Relaxed structures from a DFT study of interstitial O in Al7BN8 (Cm)

They can include metastable forms and reference structures, such as a clean host or a free molecule. Learned potentials proposed many of the starting structures, and made any amorphous part.

A periodic cell (Al42B6N48O, charge +3, atomic moments summing to 0.7 μB), relaxed in r2SCAN:
97
Lattice="9.7657 0 0.0055 4.8829 -9.1373 0.0027 -0.0177 0 -10.5579" pbc="T T T"
N 8.018 -3.104 -10.485
Al 7.401 -7.718 -9.683
Al 12.274 -7.602 -9.66
Al 7.406 -4.674 -9.736
Al 2.481 -4.638 -9.74
N 10.401 -4.642 -9.701
Al 2.475 -1.552 -9.74
Al 7.412 -1.575 -9.652
N 10.375 -1.534 -9.668
N 5.521 -7.683 -9.647
N 10.389 -7.626 -9.638
N 5.526 -4.606 -9.649
N 5.526 -1.587 -9.621
O 8.162 -5.027 -8.109
Al 4.771 -4.852 -8.015
Al 4.755 -1.303 -8.01
Al 4.983 -7.668 -7.88
Al 9.853 -7.648 -7.87
Al 9.952 -4.693 -7.929
Al 10.008 -1.538 -7.875
N 7.939 -7.878 -7.808
N 12.834 -7.483 -7.808
N 2.953 -4.759 -7.845
N 2.955 -1.487 -7.842
N 8.062 -1.525 -7.734
N 6.542 -3.236 -7.298
B 7.336 -9.131 -6.972
Al 7.414 -6.253 -7.027
N 10.622 -6.168 -7.006
N 5.577 -6.126 -7.03
B 12.219 -6.15 -6.996
N 5.355 -3.187 -6.997
Al 2.473 -3.126 -7.009
N 10.38 -3.132 -7.031
N 5.566 -0.057 -7.004
N 0.854 -0.017 -6.998
Al 12.286 -9.034 -6.943
B 7.725 -2.526 -6.724
N 12.777 -6.101 -5.415
N 7.978 -2.943 -5.36
N 3.006 -0.022 -5.423
Al 4.907 -6.11 -5.297
N 8.032 -6.083 -5.315
Al 9.909 -6.119 -5.265
N 3.058 -3.066 -5.261
Al 9.897 -3.06 -5.253
Al 4.897 -0.013 -5.274
N 12.911 -9.127 -5.234
Al 0.14 0 -5.249
Al 4.857 -3.046 -5.043
N 10.404 -7.66 -4.375
N 5.53 -7.591 -4.38
Al 7.406 -7.589 -4.382
Al 2.489 -4.59 -4.357
N 5.54 -4.59 -4.394
Al 7.422 -4.617 -4.37
N 10.386 -4.58 -4.363
Al 2.488 -1.54 -4.36
N 5.528 -1.514 -4.356
N 10.395 -1.543 -4.354
Al 12.283 -7.636 -4.346
Al 7.407 -1.42 -4.266
Al 4.988 -7.658 -2.601
Al 9.87 -7.629 -2.597
N 7.957 -7.519 -2.56
Al 4.997 -4.596 -2.575
Al 9.865 -4.612 -2.579
Al 4.977 -1.552 -2.55
Al 9.878 -1.536 -2.565
N 12.839 -7.778 -2.519
N 7.952 -4.708 -2.542
N 3.08 -4.476 -2.547
N 3.07 -1.683 -2.545
N 7.961 -1.418 -2.475
B 7.374 -6.16 -1.757
N 5.747 -6.128 -1.776
B 2.487 -3.083 -1.75
N 10.62 -3.076 -1.751
N 5.748 -0.023 -1.754
N 10.467 -6.126 -1.74
Al 12.305 -6.13 -1.719
N 5.577 -3.075 -1.718
Al 7.416 -3.079 -1.688
N 0.7 -0.02 -1.729
Al 2.537 -0.024 -1.732
B 7.374 -0.02 -1.716
N 7.891 -6.179 -0.202
N 3.022 -3.09 -0.159
N 7.888 -0.03 -0.107
Al 5.06 -6.159 -0.036
Al 9.79 -6.148 -0.042
N 12.954 -6.13 0.005
Al 4.916 -3.091 -0.009
Al 9.916 -3.091 0
N 3.191 -0.063 -0.005
Al 0.019 -0.024 -0.028
Al 5.067 -0.025 -0.018

A periodic cell (Al42B6N48O, charge +3, net moment 1 μB), relaxed in HSE06:
97
Lattice="9.7657 0 0.0055 4.8829 -9.1373 0.0027 -0.0177 0 -10.5579" pbc="T T T"
Al 5.013 -0.033 -10.553
Al 9.883 -3.09 -10.535
N 3.122 -0.055 -10.547
Al 7.281 -7.618 -10.029
Al 12.311 -7.714 -9.865
N 5.477 -7.676 -9.657
N 10.415 -7.612 -9.679
Al 12.232 -4.667 -9.657
Al 7.342 -4.546 -9.674
Al 2.494 -1.603 -9.742
N 5.512 -1.583 -9.684
Al 7.38 -1.597 -9.693
N 5.456 -4.575 -9.632
N 10.363 -4.633 -9.622
N 10.392 -1.533 -9.603
N 7.846 -7.376 -8.072
O 3.21 -1.922 -8.081
N 12.713 -7.927 -8.028
Al 4.808 -7.67 -7.911
Al 10.749 -7.595 -7.884
Al 4.916 -4.617 -7.868
Al 9.804 -4.558 -7.873
Al 5.015 -1.616 -7.926
Al 9.797 -1.603 -7.858
N 7.901 -4.423 -7.819
N 7.899 -1.794 -7.811
N 3.005 -4.781 -7.74
N 7.796 -8.466 -7.643
N 5.465 -6.18 -7.025
Al 2.486 -3.13 -6.985
N 5.702 -3.114 -7.018
B 7.336 -3.092 -7.02
N 10.431 -3.065 -6.99
Al 7.372 -0.251 -6.965
N 5.474 -0.052 -7.027
N 10.636 -6.005 -6.935
Al 7.246 -5.84 -6.897
N 0.757 -0.045 -6.888
B 12.118 -5.718 -6.745
B 7.016 -9.082 -6.469
N 12.71 -6.064 -5.393
N 7.841 -3.088 -5.42
Al 4.842 -6.12 -5.271
N 7.958 -6.139 -5.271
N 3.105 -3.055 -5.274
Al 4.992 -3.079 -5.265
Al 9.734 -3.078 -5.271
N 2.896 -0.051 -5.268
Al 4.864 -0.034 -5.285
Al 9.833 -6.114 -5.221
N 7.931 -0.037 -5.248
Al 9.761 -0.046 -5.122
N 10.322 -7.668 -4.375
Al 12.195 -7.671 -4.363
N 5.478 -4.63 -4.38
N 10.346 -4.57 -4.351
N 5.449 -1.53 -4.374
Al 7.326 -1.55 -4.357
N 5.437 -7.612 -4.343
Al 7.306 -7.556 -4.267
Al 7.355 -4.608 -4.347
Al 2.458 -4.523 -4.323
Al 2.435 -1.652 -4.282
N 10.336 -1.596 -4.329
Al 4.923 -7.657 -2.554
Al 9.836 -7.642 -2.574
Al 4.947 -4.591 -2.592
Al 9.824 -4.612 -2.568
Al 4.95 -1.581 -2.582
Al 9.809 -1.567 -2.551
N 7.897 -1.441 -2.553
N 12.781 -7.78 -2.546
N 7.913 -7.515 -2.494
N 7.906 -4.734 -2.542
N 3.029 -4.468 -2.531
N 3.034 -1.727 -2.504
B 7.336 -6.071 -1.758
B 7.335 -0.082 -1.772
N 5.7 -0.044 -1.758
N 5.706 -6.12 -1.746
N 10.422 -6.125 -1.726
Al 12.255 -6.12 -1.735
B 2.453 -3.116 -1.719
N 5.546 -3.092 -1.733
Al 7.378 -3.082 -1.716
N 10.587 -3.09 -1.724
Al 2.51 -0.077 -1.749
N 0.674 -0.041 -1.731
N 7.872 -6.052 -0.208
N 2.973 -3.13 -0.171
N 7.892 -0.104 -0.247
Al 4.996 -6.1 -0.004
Al 9.779 -6.116 -0.011
N 12.908 -6.131 -0.006
Al 4.876 -3.084 -0.03
N 8.031 -3.087 0.002
Al 9.774 -0.072 -0.022

A periodic cell (Al42B6N48O, charge +2, net moment 2 μB), relaxed in HSE06:
97
Lattice="9.7657 0 0.0055 4.8829 -9.1373 0.0027 -0.0177 0 -10.5579" pbc="T T T"
Al 4.9 -9.089 -10.553
N 8.035 -9.093 -10.527
Al 5.036 -6.054 -10.538
Al 9.901 -3.029 -10.548
Al 2.466 -1.525 -9.883
N 10.412 -7.551 -9.688
Al 12.282 -7.554 -9.679
Al 7.407 -7.536 -9.731
Al 2.507 -4.599 -9.674
Al 7.395 -4.477 -9.667
N 5.553 -1.522 -9.71
Al 7.428 -1.502 -9.717
N 5.538 -7.606 -9.599
N 10.393 -4.564 -9.639
N 5.514 -4.503 -9.64
N 10.396 -1.467 -9.616
O 8.123 -7.167 -8.086
N 3.258 -1.801 -8.039
Al 9.918 -7.51 -7.925
Al 4.981 -4.571 -7.873
Al 9.844 -4.51 -7.874
Al 5.273 -1.557 -7.92
Al 9.785 -1.506 -7.857
Al 4.929 -7.544 -7.849
N 12.793 -7.463 -7.804
N 3.067 -4.76 -7.819
N 7.941 -4.305 -7.799
N 7.877 -1.57 -7.817
N 2.875 -0.64 -7.683
N 10.35 -9.089 -7.042
Al 12.236 -9.068 -6.972
N 5.582 -6.072 -6.998
B 12.238 -6.08 -7.005
N 10.62 -6.032 -7.018
Al 7.406 -5.914 -7.003
N 5.754 -3.065 -6.997
B 7.367 -3.031 -6.985
N 10.448 -2.985 -7.002
N 5.597 -9.083 -6.861
Al 2.477 -3.261 -6.942
B 2.122 -0.066 -6.538
N 12.751 -6.063 -5.415
N 7.872 -2.999 -5.414
N 7.774 -9.088 -5.305
Al 9.743 -9.099 -5.293
Al 4.883 -6.057 -5.28
N 8.018 -6.062 -5.288
Al 9.9 -6.05 -5.269
N 3.127 -3.004 -5.271
Al 5.015 -3.018 -5.26
Al 9.761 -3.002 -5.27
N 12.816 -9.097 -5.238
Al 4.881 -9.088 -5.117
N 10.347 -7.605 -4.378
Al 12.228 -7.596 -4.353
N 5.503 -4.561 -4.374
Al 7.386 -4.557 -4.38
Al 2.504 -4.522 -4.363
N 10.391 -4.503 -4.376
N 5.462 -1.458 -4.383
Al 7.345 -1.463 -4.359
N 5.47 -7.537 -4.324
Al 7.338 -7.479 -4.305
Al 2.459 -1.574 -4.29
N 10.356 -1.514 -4.328
Al 9.851 -7.56 -2.587
N 7.936 -4.658 -2.551
Al 4.977 -4.528 -2.592
Al 9.853 -4.543 -2.594
Al 4.971 -1.499 -2.588
N 12.805 -7.714 -2.524
Al 4.953 -7.578 -2.546
N 7.935 -7.426 -2.513
N 3.055 -4.408 -2.545
N 3.052 -1.623 -2.504
Al 9.836 -1.481 -2.545
N 7.923 -1.347 -2.529
N 10.611 -9.098 -1.761
N 5.572 -9.099 -1.707
Al 7.41 -9.078 -1.722
B 12.24 -9.095 -1.747
Al 12.288 -6.059 -1.711
N 5.731 -6.048 -1.734
B 7.362 -6.023 -1.732
N 10.453 -6.048 -1.739
B 2.48 -3.053 -1.748
N 5.569 -3.014 -1.747
Al 7.404 -3.011 -1.729
N 10.616 -3.018 -1.738
N 7.887 -6.015 -0.187
N 3.014 -3.068 -0.198
N 12.794 -9.09 -0.148
Al 9.945 -9.1 -0.009
N 12.947 -6.07 0.007
Al 9.791 -6.047 -0.033
Al 4.922 -3.03 -0.039
N 8.059 -3.007 -0.007

A periodic cell (Al42B6N48O, charge +1, net moment 1 μB), relaxed in HSE06:
97
Lattice="9.7657 0 0.0055 4.8829 -9.1373 0.0027 -0.0177 0 -10.5579" pbc="T T T"
Al 4.91 -9.096 -10.547
Al 5.044 -6.056 -10.531
N 12.934 -6.063 -10.543
Al 9.919 -3.019 -10.542
Al 2.513 -1.478 -9.754
Al 7.422 -7.574 -9.706
N 10.423 -7.551 -9.689
Al 12.29 -7.553 -9.674
Al 2.514 -4.579 -9.667
Al 7.398 -4.481 -9.666
N 5.568 -1.515 -9.709
Al 7.431 -1.507 -9.698
N 5.544 -7.609 -9.594
N 10.396 -4.565 -9.638
N 5.512 -4.498 -9.64
N 10.395 -1.467 -9.617
O 8.15 -7.107 -8.098
N 3.249 -1.85 -8.019
Al 9.921 -7.507 -7.926
Al 4.978 -4.563 -7.87
Al 9.854 -4.502 -7.869
Al 5.15 -1.554 -7.931
Al 9.803 -1.5 -7.852
Al 4.93 -7.554 -7.841
N 12.792 -7.469 -7.8
N 3.065 -4.761 -7.805
N 7.943 -4.293 -7.8
N 7.895 -1.579 -7.807
N 2.729 -0.573 -7.842
N 10.343 -9.09 -7.051
Al 12.227 -9.086 -6.978
N 5.584 -6.069 -6.998
B 12.241 -6.072 -7.007
N 10.624 -6.031 -7.014
Al 7.408 -5.897 -7.005
N 5.752 -3.045 -7.007
B 7.365 -3.007 -7.002
N 10.455 -2.986 -6.991
N 5.57 -9.079 -6.853
Al 2.51 -3.206 -6.95
B 2.133 -0.112 -6.602
N 12.753 -6.07 -5.405
N 7.873 -3 -5.408
N 7.777 -9.11 -5.336
Al 9.732 -9.108 -5.307
Al 4.884 -6.059 -5.279
N 8.018 -6.064 -5.29
Al 9.901 -6.053 -5.27
Al 5.014 -3.02 -5.265
Al 9.764 -3.006 -5.27
N 12.81 -9.103 -5.236
N 3.129 -3.023 -5.246
Al 4.881 -9.093 -5.122
N 10.342 -7.613 -4.381
Al 12.225 -7.602 -4.353
N 5.508 -4.563 -4.371
Al 7.39 -4.559 -4.378
Al 2.502 -4.527 -4.357
N 10.387 -4.51 -4.369
N 5.463 -1.46 -4.383
Al 7.345 -1.468 -4.358
N 5.471 -7.542 -4.325
Al 7.343 -7.504 -4.33
Al 2.463 -1.576 -4.304
N 10.355 -1.516 -4.325
Al 9.846 -7.565 -2.588
Al 4.974 -4.529 -2.589
Al 9.853 -4.544 -2.588
Al 4.968 -1.501 -2.59
N 12.808 -7.715 -2.523
Al 4.957 -7.58 -2.547
N 7.931 -7.434 -2.527
N 7.936 -4.659 -2.546
N 3.056 -4.417 -2.535
N 3.052 -1.625 -2.515
Al 9.84 -1.484 -2.544
N 7.926 -1.351 -2.526
N 10.62 -9.1 -1.767
N 5.571 -9.099 -1.708
Al 7.411 -9.092 -1.722
B 12.244 -9.098 -1.744
N 5.73 -6.051 -1.733
N 10.452 -6.054 -1.736
Al 12.29 -6.061 -1.704
B 7.363 -6.035 -1.729
B 2.482 -3.039 -1.729
N 5.568 -3.015 -1.743
Al 7.405 -3.011 -1.72
N 10.614 -3.02 -1.739
N 7.883 -6.029 -0.184
N 3.001 -3.038 -0.194
N 12.8 -9.092 -0.145
N 8.077 -9.09 -0.006
Al 9.955 -9.102 -0.014
Al 9.788 -6.049 -0.026
Al 4.907 -3.014 -0.032
N 8.067 -3.009 -0.004

A periodic cell (Al42B6N48O), relaxed in HSE06:
97
Lattice="9.7657 0 0.0055 4.8829 -9.1373 0.0027 -0.0177 0 -10.5579" pbc="T T T"
N 8.049 -9.101 -10.513
N 12.927 -6.054 -10.546
Al 5.034 -6.044 -10.528
Al 7.408 -7.565 -9.701
N 10.419 -7.548 -9.692
Al 12.286 -7.548 -9.675
Al 2.52 -4.562 -9.662
Al 7.389 -4.477 -9.663
Al 2.474 -1.48 -9.664
N 5.618 -1.51 -9.713
Al 7.483 -1.511 -9.674
N 10.343 -1.48 -9.687
N 5.532 -7.598 -9.594
N 10.4 -4.566 -9.647
N 5.502 -4.487 -9.639
O 8.144 -7.141 -8.094
N 3.363 -1.946 -8.043
Al 9.925 -7.514 -7.925
Al 4.976 -4.532 -7.863
Al 9.857 -4.495 -7.876
Al 5.157 -1.548 -7.934
Al 4.912 -7.518 -7.832
N 12.777 -7.466 -7.806
N 3.062 -4.791 -7.798
N 7.954 -4.308 -7.809
N 7.962 -1.584 -7.798
Al 9.998 -1.429 -7.844
N 2.394 -0.874 -7.78
N 10.362 -9.085 -7.054
Al 12.258 -9.106 -6.983
B 12.239 -6.079 -7.022
N 5.585 -6.034 -6.998
N 10.616 -6.034 -7.02
Al 7.41 -5.906 -7.01
Al 2.532 -3.196 -6.978
N 5.796 -3.032 -7.007
B 7.398 -2.993 -7.013
N 10.469 -3.01 -6.994
N 5.51 -8.961 -6.822
B 2.1 -0.155 -6.627
N 12.754 -6.076 -5.4
N 7.889 -3.001 -5.398
N 7.783 -9.114 -5.344
Al 9.725 -9.11 -5.321
Al 4.888 -6.053 -5.279
N 8.017 -6.066 -5.29
Al 9.899 -6.051 -5.277
N 3.138 -3.023 -5.255
Al 5.023 -3.012 -5.28
Al 9.776 -2.998 -5.287
N 12.8 -9.098 -5.222
Al 4.871 -9.069 -5.117
N 10.334 -7.611 -4.381
Al 12.216 -7.599 -4.351
N 5.512 -4.553 -4.371
Al 7.393 -4.557 -4.383
Al 2.507 -4.523 -4.368
N 10.39 -4.509 -4.375
N 5.467 -1.457 -4.383
Al 7.349 -1.469 -4.357
N 5.476 -7.524 -4.309
Al 7.349 -7.521 -4.338
Al 2.473 -1.563 -4.323
N 10.36 -1.505 -4.336
Al 9.842 -7.565 -2.588
Al 4.972 -4.522 -2.591
Al 9.853 -4.543 -2.599
Al 4.965 -1.498 -2.594
Al 9.846 -1.479 -2.552
N 12.805 -7.709 -2.52
Al 4.958 -7.569 -2.543
N 7.929 -7.441 -2.516
N 7.935 -4.661 -2.548
N 3.057 -4.418 -2.542
N 3.05 -1.62 -2.516
N 7.928 -1.349 -2.522
N 10.61 -9.097 -1.762
N 10.611 -3.022 -1.756
N 5.572 -9.091 -1.715
Al 7.413 -9.102 -1.693
B 12.243 -9.093 -1.731
N 10.447 -6.052 -1.74
Al 12.287 -6.053 -1.707
N 5.729 -6.041 -1.726
B 7.361 -6.034 -1.727
B 2.481 -3.027 -1.724
N 5.561 -3.009 -1.741
Al 7.397 -3.01 -1.72
N 12.799 -9.081 -0.152
N 7.881 -6.028 -0.18
N 2.993 -3.023 -0.199
Al 4.921 -9.09 0
Al 9.956 -9.112 0.002
Al 9.788 -6.048 -0.026
Al 4.901 -2.988 -0.021
N 8.059 -3.024 -0.014
Al 9.925 -3.029 -0.004

A periodic cell (Al42B6N48O, charge -1, net moment 1 μB), relaxed in HSE06:
97
Lattice="9.7657 0 0.0055 4.8829 -9.1373 0.0027 -0.0177 0 -10.5579" pbc="T T T"
Al 4.899 -9.098 -10.542
N 8.026 -9.084 -10.523
Al 9.908 -9.113 -10.522
Al 5.05 -6.068 -10.55
Al 9.677 -6.083 -10.477
N 12.928 -6.06 -10.514
N 8.013 -3.064 -10.489
Al 4.893 -3.033 -10.533
Al 9.897 -3.02 -10.516
Al 7.421 -4.647 -9.655
N 5.538 -7.602 -9.625
N 10.432 -7.595 -9.643
Al 12.283 -7.558 -9.627
Al 7.446 -7.526 -9.636
Al 2.498 -4.579 -9.624
N 5.54 -4.532 -9.612
N 10.392 -4.549 -9.625
N 5.489 -1.528 -9.618
Al 7.375 -1.541 -9.62
N 10.373 -1.467 -9.62
Al 2.495 -1.446 -9.634
N 8.422 -6.039 -8.616
Al 9.776 -7.529 -7.886
Al 9.754 -4.63 -7.863
Al 4.995 -7.584 -7.85
N 12.845 -7.434 -7.774
N 3.07 -4.675 -7.78
Al 4.985 -4.524 -7.839
N 7.901 -1.538 -7.767
Al 9.817 -1.534 -7.841
N 3.006 -1.423 -7.777
Al 4.929 -1.44 -7.839
N 7.898 -7.949 -7.697
O 7.836 -4.051 -7.639
N 10.416 -9.062 -6.989
Al 12.251 -9.044 -6.959
N 5.593 -6.05 -7.003
Al 7.425 -6.13 -7.043
N 10.664 -6.067 -6.98
B 12.247 -6.059 -6.977
Al 2.466 -3.064 -6.972
N 10.381 -3.076 -6.998
N 5.684 -2.95 -6.985
B 2.414 -0.075 -6.968
N 0.799 -0.021 -6.99
B 7.312 -2.853 -6.94
N 12.778 -6.056 -5.369
N 7.85 -2.943 -5.369
N 2.968 -0.015 -5.377
Al 9.756 -9.095 -5.276
Al 4.903 -6.054 -5.285
Al 9.929 -6.06 -5.254
N 8.043 -6.039 -5.313
Al 9.755 -3.017 -5.266
Al 4.999 -9.119 -5.242
N 12.89 -9.091 -5.225
N 3.114 -3.021 -5.241
Al 4.991 -2.99 -5.244
N 5.506 -7.56 -4.375
Al 7.39 -7.557 -4.416
N 5.498 -4.546 -4.372
Al 7.381 -4.542 -4.412
N 10.385 -7.603 -4.339
Al 12.266 -7.603 -4.339
Al 2.499 -4.51 -4.346
N 10.385 -4.513 -4.339
Al 2.489 -1.539 -4.333
N 5.484 -1.451 -4.332
N 10.372 -1.525 -4.332
Al 7.367 -1.431 -4.32
Al 4.959 -7.6 -2.592
Al 9.846 -7.565 -2.558
N 7.926 -7.475 -2.597
N 7.924 -4.642 -2.592
Al 9.842 -4.563 -2.558
Al 4.957 -4.523 -2.588
Al 4.962 -1.505 -2.552
Al 9.848 -1.485 -2.551
N 12.808 -7.719 -2.496
N 3.041 -4.405 -2.502
N 3.042 -1.632 -2.491
N 7.928 -1.362 -2.479
N 5.684 -6.062 -1.79
B 7.338 -6.069 -1.815
N 5.561 -9.1 -1.711
Al 7.403 -9.087 -1.697
N 10.608 -9.111 -1.722
B 12.24 -9.114 -1.693
N 10.428 -6.062 -1.67
Al 12.268 -6.063 -1.666
B 2.47 -3.017 -1.7
N 5.558 -3.025 -1.7
Al 7.401 -3.041 -1.681
N 10.602 -3.017 -1.716
N 7.816 -6.076 -0.386
N 12.781 -9.124 -0.106
N 3.004 -3.017 -0.108

A periodic cell (Al42B6N48O, charge -2), relaxed in HSE06:
97
Lattice="9.7657 0 0.0055 4.8829 -9.1373 0.0027 -0.0177 0 -10.5579" pbc="T T T"
Al 9.869 -9.135 -10.53
Al 4.987 -6.094 -10.532
Al 9.744 -6.077 -10.543
N 12.871 -6.066 -10.521
Al 4.752 -3.046 -10.476
N 8.011 -3.046 -10.528
Al 9.907 -3.046 -10.549
N 3.105 -0.025 -10.526
Al 9.745 -0.015 -10.543
N 5.503 -4.577 -9.653
N 5.503 -1.514 -9.652
Al 7.345 -7.66 -9.631
N 5.459 -7.647 -9.633
N 10.342 -7.582 -9.63
Al 12.229 -7.57 -9.629
N 10.379 -4.584 -9.63
Al 2.533 -4.522 -9.588
Al 7.356 -4.537 -9.635
Al 2.534 -1.57 -9.588
Al 7.356 -1.555 -9.635
N 10.379 -1.508 -9.63
O 3.624 -3.045 -8.73
Al 4.805 -4.523 -7.899
Al 4.805 -1.569 -7.898
N 7.863 -7.661 -7.791
Al 9.774 -7.657 -7.847
Al 4.892 -7.572 -7.85
N 12.747 -7.568 -7.788
Al 9.849 -4.575 -7.848
N 7.915 -4.421 -7.788
N 7.914 -1.671 -7.788
Al 9.848 -1.517 -7.848
N 2.903 -4.942 -7.685
N 2.903 -1.15 -7.683
Al 2.537 -3.045 -7.108
N 5.624 -9.078 -6.989
B 7.27 -9.064 -6.975
N 10.507 -6.151 -6.986
B 12.152 -6.165 -6.973
N 5.481 -6.047 -7.002
Al 7.322 -6.04 -6.98
N 5.711 -3.046 -7.012
B 7.31 -3.046 -7.015
N 10.435 -3.046 -7.011
Al 7.323 -0.051 -6.98
N 5.481 -0.044 -7.002
N 7.812 -9.081 -5.358
N 12.694 -6.148 -5.355
N 7.85 -3.046 -5.381
Al 4.952 -9.118 -5.253
Al 4.827 -6.082 -5.286
N 3.113 -3.046 -5.322
Al 4.993 -3.046 -5.279
Al 9.747 -3.046 -5.302
Al 4.827 -0.01 -5.285
N 7.958 -6.079 -5.239
Al 9.835 -6.111 -5.249
N 7.958 -0.013 -5.239
N 5.461 -4.587 -4.351
Al 7.339 -4.588 -4.356
N 10.342 -4.552 -4.377
Al 2.464 -4.547 -4.427
Al 2.464 -1.544 -4.427
N 5.461 -1.505 -4.351
Al 7.339 -1.504 -4.355
N 10.342 -1.54 -4.378
N 10.327 -7.652 -4.338
Al 12.21 -7.666 -4.335
N 5.445 -7.576 -4.342
Al 7.328 -7.564 -4.337
Al 4.922 -7.624 -2.564
Al 9.805 -7.605 -2.561
Al 9.803 -4.583 -2.597
N 3.001 -4.46 -2.596
Al 4.918 -4.545 -2.57
N 3.001 -1.632 -2.596
Al 4.918 -1.547 -2.57
Al 9.803 -1.509 -2.597
N 12.769 -7.752 -2.491
N 7.887 -7.478 -2.493
N 7.886 -4.7 -2.51
N 7.887 -1.392 -2.51
B 2.412 -3.046 -1.793
N 10.527 -3.046 -1.792
N 10.567 -9.135 -1.732
B 12.202 -9.133 -1.704
N 5.684 -6.093 -1.735
B 7.319 -6.096 -1.706
N 10.404 -6.084 -1.715
Al 12.247 -6.067 -1.693
N 5.504 -3.045 -1.678
Al 7.345 -3.046 -1.675
N 0.638 -0.006 -1.721
Al 2.481 -0.025 -1.698
N 2.884 -3.046 -0.358
N 12.743 -9.131 -0.121
N 7.859 -6.099 -0.123

A periodic cell (Al42B6N48O, charge -1, net moment 1 μB), relaxed in HSE06:
97
Lattice="9.7657 0 0.0055 4.8829 -9.1373 0.0027 -0.0177 0 -10.5579" pbc="T T T"
Al 9.862 -9.133 -10.541
Al 4.973 -6.096 -10.534
Al 9.738 -6.077 -10.545
N 12.863 -6.082 -10.525
Al 4.795 -3.04 -10.548
N 7.998 -3.046 -10.527
Al 9.891 -3.046 -10.542
Al 9.741 -0.017 -10.544
Al 7.34 -7.65 -9.652
N 5.471 -1.531 -9.658
N 5.456 -7.646 -9.631
N 10.335 -7.587 -9.633
Al 12.222 -7.583 -9.633
N 5.451 -4.551 -9.647
N 10.38 -4.583 -9.629
Al 2.526 -4.54 -9.609
Al 7.33 -4.531 -9.64
Al 7.339 -1.558 -9.636
Al 2.526 -1.546 -9.627
N 10.384 -1.509 -9.622
O 3.412 -2.877 -8.506
Al 4.889 -7.579 -7.853
Al 9.813 -4.589 -7.864
Al 4.841 -4.549 -7.879
Al 4.815 -1.563 -7.901
N 3.006 -0.783 -7.868
Al 9.79 -7.655 -7.85
N 7.87 -7.617 -7.799
N 12.746 -7.595 -7.786
N 7.899 -4.414 -7.795
N 7.913 -1.676 -7.788
Al 9.837 -1.519 -7.849
N 2.945 -5.023 -7.724
N 5.624 -9.079 -6.977
B 12.17 -6.227 -6.995
N 5.489 -6.062 -6.994
N 10.519 -6.149 -6.994
Al 7.324 -6.017 -6.968
Al 2.48 -3.362 -7.032
N 10.442 -3.055 -7.016
N 5.702 -3.049 -7.017
B 7.308 -3.039 -7.01
Al 7.325 -0.066 -6.97
N 5.491 -0.044 -6.997
B 7.239 -8.958 -6.942
N 7.811 -9.077 -5.369
N 12.701 -6.155 -5.357
N 7.844 -3.047 -5.393
Al 4.831 -6.093 -5.276
Al 9.848 -6.11 -5.251
N 3.113 -3.055 -5.336
Al 5.003 -3.048 -5.279
Al 9.741 -3.049 -5.293
Al 4.835 -0.004 -5.283
Al 4.95 -9.121 -5.236
N 7.969 -6.076 -5.241
N 7.963 -0.016 -5.235
Al 2.473 -4.565 -4.391
N 5.465 -4.59 -4.358
Al 7.346 -4.59 -4.354
N 10.354 -4.549 -4.376
Al 2.462 -1.547 -4.43
N 5.46 -1.506 -4.36
Al 7.342 -1.503 -4.353
N 10.346 -1.548 -4.377
N 10.33 -7.651 -4.339
Al 12.213 -7.672 -4.33
N 5.452 -7.58 -4.336
Al 7.333 -7.555 -4.333
Al 4.922 -7.628 -2.561
Al 9.806 -7.605 -2.563
Al 4.928 -4.555 -2.579
Al 9.809 -4.581 -2.591
N 3.012 -4.462 -2.574
N 3.007 -1.641 -2.596
Al 4.923 -1.541 -2.584
Al 9.812 -1.517 -2.592
N 12.771 -7.757 -2.49
N 7.888 -7.472 -2.498
N 7.892 -4.696 -2.514
N 7.894 -1.396 -2.513
B 2.43 -3.056 -1.769
N 10.546 -3.049 -1.771
B 12.201 -9.136 -1.706
N 5.683 -6.092 -1.732
B 7.316 -6.094 -1.71
N 10.4 -6.086 -1.715
Al 12.242 -6.083 -1.692
N 5.52 -3.046 -1.712
Al 7.361 -3.044 -1.687
N 0.635 -0.011 -1.72
Al 2.477 -0.019 -1.719
N 5.687 -0.002 -1.74
N 2.926 -3.054 -0.315
N 7.847 -6.085 -0.123
N 7.852 -0.004 -0.119
N 3.121 -0.008 -0.001
